Relaxed structures: Fm-3m Ag(111) on Aem2 Ta3S2(010)

12 cells of Ag(111) on 2 of Ta3S2(010), with [10-1] along [001]; the film is strained by −0.3% and −2.7% in the plane and +1.4% along its normal. The learned potential PET-MAD placed the film on the substrate, for up to three pairs of terminations. DFT then relaxed up to 6 Å on each side of the interface, with the rest of the substrate held and the rest of the film rigid, and the same atoms of each slab alone.

The interface (Ag60S32Ta48), relaxed in r2SCAN+rVV10:
140
Lattice="5.6194 0 0 0 14.9526 0 0 0 40.96" pbc="T T F"
S 3.409 1.159 6.719
S 0.596 6.31 6.718
S 3.409 8.636 6.719
S 0.596 13.786 6.718
Ta 1.389 0.734 8.03
S 0.696 3.051 8.005
S 3.504 4.421 8.003
Ta 4.198 6.739 8.032
Ta 1.389 8.211 8.03
S 0.696 10.528 8.005
S 3.504 11.898 8.003
Ta 4.198 14.215 8.032
Ta 4.195 2.107 8.938
Ta 1.388 5.37 8.938
Ta 4.195 9.583 8.938
Ta 1.388 12.846 8.938
Ta 2.759 0.037 10.411
Ta 1.304 2.588 10.361
Ta 4.111 4.886 10.36
Ta 5.569 7.438 10.408
Ta 2.759 7.513 10.411
Ta 1.304 10.064 10.361
Ta 4.111 12.363 10.36
Ta 5.569 14.914 10.408
Ta 4.247 2.099 11.806
Ta 1.437 5.378 11.806
Ta 4.247 9.575 11.806
Ta 1.437 12.854 11.806
S 0.707 3.11 12.678
S 3.517 4.367 12.678
S 0.707 10.586 12.678
S 3.517 11.843 12.678
Ta 1.398 0.782 12.82
Ta 4.208 6.694 12.82
Ta 1.398 8.258 12.82
Ta 4.208 14.171 12.82
S 3.506 1.29 13.981
S 0.696 6.187 13.981
S 3.506 8.766 13.981
S 0.696 13.663 13.981
S 0.696 1.29 15.375
S 3.506 6.187 15.375
S 0.696 8.766 15.375
S 3.506 13.663 15.375
Ta 4.208 0.782 16.536
Ta 1.398 6.694 16.536
Ta 4.208 8.258 16.536
Ta 1.398 14.171 16.536
S 3.517 3.11 16.678
S 0.707 4.367 16.678
S 3.517 10.586 16.678
S 0.707 11.843 16.678
Ta 1.437 2.099 17.55
Ta 4.247 5.378 17.55
Ta 1.437 9.575 17.55
Ta 4.247 12.854 17.55
Ta 5.613 0.038 18.961
Ta 4.113 2.582 18.998
Ta 1.3 4.893 19.001
Ta 2.802 7.439 18.962
Ta 5.612 7.513 18.961
Ta 4.11 10.059 19.001
Ta 1.302 12.37 18.998
Ta 2.803 14.915 18.961
Ta 1.418 2.11 20.416
Ta 4.225 5.362 20.412
Ta 1.414 9.59 20.412
Ta 4.226 12.842 20.415
Ta 4.216 0.768 21.353
S 3.5 3.087 21.366
S 0.687 4.388 21.378
Ta 1.402 6.708 21.354
Ta 4.211 8.244 21.352
S 3.496 10.563 21.378
S 0.688 11.864 21.366
Ta 1.405 14.182 21.351
S 0.672 1.211 22.621
S 3.475 6.259 22.613
S 0.662 8.694 22.611
S 3.478 13.738 22.619
Ag 2.533 2.483 24.803
Ag 5.33 2.496 24.813
Ag 3.945 4.93 24.839
Ag 1.124 4.964 24.764
Ag 3.936 9.945 24.769
Ag 1.138 9.983 24.843
Ag 2.524 12.417 24.812
Ag 5.346 12.428 24.8
Ag 3.943 0.035 24.878
Ag 5.336 7.433 24.865
Ag 2.526 7.472 24.865
Ag 1.133 14.875 24.878
Ag 1.127 1.609 27.203
Ag 3.934 1.611 27.195
Ag 2.527 4.104 27.184
Ag 5.346 4.1 27.181
Ag 1.127 6.589 27.194
Ag 3.938 6.593 27.221
Ag 2.537 9.085 27.194
Ag 5.339 9.087 27.203
Ag 1.129 11.576 27.189
Ag 3.938 11.573 27.177
Ag 2.534 14.068 27.217
Ag 5.34 14.067 27.207
Ag 2.532 0.759 29.575
Ag 5.342 0.759 29.575
Ag 1.127 3.251 29.575
Ag 3.937 3.251 29.575
Ag 2.532 5.744 29.575
Ag 5.342 5.744 29.575
Ag 1.127 8.236 29.575
Ag 3.937 8.236 29.575
Ag 2.532 10.728 29.575
Ag 5.342 10.728 29.575
Ag 1.127 13.22 29.575
Ag 3.937 13.22 29.575
Ag 2.533 2.409 31.955
Ag 5.343 2.409 31.955
Ag 1.128 4.901 31.955
Ag 3.938 4.901 31.955
Ag 2.533 7.393 31.955
Ag 5.343 7.393 31.955
Ag 1.128 9.885 31.955
Ag 3.938 9.885 31.955
Ag 2.533 12.377 31.955
Ag 5.343 12.377 31.955
Ag 1.128 14.869 31.955
Ag 3.938 14.869 31.955
Ag 1.128 1.574 34.348
Ag 3.938 1.574 34.348
Ag 2.533 4.066 34.348
Ag 5.343 4.066 34.348
Ag 1.128 6.558 34.348
Ag 3.938 6.558 34.348
Ag 2.533 9.05 34.348
Ag 5.343 9.05 34.348
Ag 1.128 11.542 34.348
Ag 3.938 11.542 34.348
Ag 2.533 14.035 34.348
Ag 5.343 14.035 34.348

The strained slab of Fm-3m Ag(111) alone (Ag60), relaxed in r2SCAN+rVV10:
60
Lattice="5.6194 0 0 0 14.9526 0 0 0 23.04" pbc="T T F"
Ag 2.523 2.456 6.746
Ag 5.332 2.457 6.746
Ag 1.115 4.948 6.747
Ag 3.925 4.948 6.747
Ag 2.519 7.441 6.746
Ag 1.115 9.932 6.746
Ag 3.924 9.933 6.746
Ag 2.521 12.425 6.745
Ag 5.331 12.425 6.746
Ag 1.117 14.918 6.746
Ag 3.927 14.917 6.746
Ag 5.328 7.439 6.75
Ag 1.123 1.6 9.145
Ag 3.933 1.601 9.143
Ag 2.528 4.093 9.145
Ag 5.337 4.093 9.144
Ag 1.125 6.586 9.145
Ag 3.935 6.586 9.143
Ag 2.529 9.078 9.145
Ag 5.339 9.077 9.144
Ag 1.123 11.569 9.145
Ag 3.933 11.57 9.143
Ag 2.529 14.061 9.145
Ag 5.338 14.062 9.144
Ag 2.531 0.738 11.521
Ag 5.34 0.738 11.521
Ag 1.126 3.23 11.521
Ag 3.935 3.23 11.521
Ag 2.531 5.722 11.521
Ag 5.34 5.722 11.521
Ag 1.126 8.214 11.521
Ag 3.935 8.214 11.521
Ag 2.531 10.707 11.521
Ag 5.34 10.707 11.521
Ag 1.126 13.199 11.521
Ag 3.935 13.199 11.521
Ag 2.532 2.388 13.902
Ag 5.341 2.388 13.902
Ag 1.127 4.88 13.902
Ag 3.936 4.88 13.902
Ag 2.532 7.372 13.902
Ag 5.341 7.372 13.902
Ag 1.127 9.864 13.902
Ag 3.936 9.864 13.902
Ag 2.532 12.356 13.902
Ag 5.341 12.356 13.902
Ag 1.127 14.848 13.902
Ag 3.936 14.848 13.902
Ag 1.127 1.553 16.295
Ag 3.936 1.553 16.295
Ag 2.531 4.045 16.295
Ag 5.341 4.045 16.295
Ag 1.127 6.537 16.295
Ag 3.936 6.537 16.295
Ag 2.531 9.029 16.295
Ag 5.341 9.029 16.295
Ag 1.127 11.521 16.295
Ag 3.936 11.521 16.295
Ag 2.531 14.014 16.295
Ag 5.341 14.014 16.295
